Relaxed crystal structures

Ag2Te (P21/c), relaxed in r2SCANh:
{"group": "P2_1/c", "cell": {"a": 8.338, "b": 4.497, "c": 9.051, "beta": 125.23}, "sites": [["Ag", "4e", 0.0303, 0.1216, 0.373], ["Ag", "4e", 0.3366, 0.8542, 0.9902], ["Te", "4e", 0.2704, 0.1494, 0.2414]]}

Ag2Te (I4132), relaxed in r2SCAN+rVV10:
{"group": "I4_132", "cell": {"a": 10.38}, "sites": [["Ag", "24f", 0.3548, 0, 0.25], ["Ag", "8a", 0.125, 0.125, 0.125], ["Te", "16e", 0.273, 0.273, 0.273]]}

Ag2Te (Fd-3m), relaxed in r2SCAN+rVV10:
{"group": "Fd-3m", "origin": 2, "cell": {"a": 12.159}, "sites": [["Ag", "48f", 0.3958, 0.125, 0.125], ["Te", "8b", 0.375, 0.375, 0.375], ["Te", "16c", 0, 0, 0]]}

Ag2Te (Cc), no spin, relaxed in r2SCAN+rVV10:
{"group": "Cc", "cell": {"a": 10.905, "b": 14.178, "c": 7.081, "beta": 128.54}, "sites": [["Ag", "4a", 0, 0.036, 0], ["Ag", "4a", 0.0815, 0.1497, 0.4146], ["Ag", "4a", 0.2104, 0.0964, 0.899], ["Ag", "4a", 0.3203, 0.3906, 0.0139], ["Ag", "4a", 0.3579, 0.2792, 0.3888], ["Ag", "4a", 0.4125, 0.1691, 0.7955], ["Te", "4a", 0.0522, 0.2642, 0.7515], ["Te", "4a", 0.262, 0.4173, 0.5539], ["Te", "4a", 0.3252, 0.0746, 0.3892]]}

Ag7Te4 (P4332), relaxed in r2SCAN+rVV10:
{"group": "P4_332", "cell": {"a": 10.214}, "sites": [["Ag", "24e", 0.3615, 0.0065, 0.2448], ["Ag", "4a", 0.125, 0.125, 0.125], ["Te", "8c", 0.2794, 0.2794, 0.2794], ["Te", "8c", 0.7456, 0.7456, 0.7456]]}

Ag5InTe4 (P-42m), relaxed in r2SCAN+rVV10:
{"group": "P-42m", "cell": {"a": 6.327, "c": 7.041}, "sites": [["In", "1a", 0, 0, 0], ["Ag", "1b", 0.5, 0.5, 0.5], ["Ag", "1c", 0, 0, 0.5], ["Ag", "1d", 0.5, 0.5, 0], ["Ag", "2f", 0.5, 0, 0.5], ["Te", "4n", 0.2527, 0.2527, 0.2426]]}

Ag2Te (P212121), relaxed in r2SCAN+rVV10:
{"group": "P2_12_12_1", "cell": {"a": 4.491, "b": 8.087, "c": 7.53}, "sites": [["Ag", "4a", 0.2245, 0.3619, 0.458], ["Ag", "4a", 0.9797, -0.17, 0.4021], ["Te", "4a", 0.3622, 0.0751, 0.2498]]}

Ag2Te (P21/c), relaxed in r2SCAN+rVV10:
{"group": "P2_1/c", "cell": {"a": 4.612, "b": 7.429, "c": 10.39, "beta": 128.46}, "sites": [["Ag", "4e", 0.1951, 0.0721, 0.3501], ["Ag", "4e", 0.7337, 0.3839, 0.4861], ["Te", "4e", 0.5006, 0.2474, 0.1658]]}

Ag9Te4 (I4122), relaxed in r2SCAN+rVV10:
{"group": "I4_122", "cell": {"a": 11.005, "c": 9.769}, "sites": [["Ag", "4b", 0, 0, 0.5], ["Ag", "8c", 0, 0, 0.2016], ["Ag", "8e", 0.8519, 0.1481, 0], ["Ag", "8f", 0.6435, 0.25, 0.125], ["Ag", "8f", 0.0881, 0.25, 0.125], ["Te", "16g", 0.2497, 0.0321, 0.1548]]}
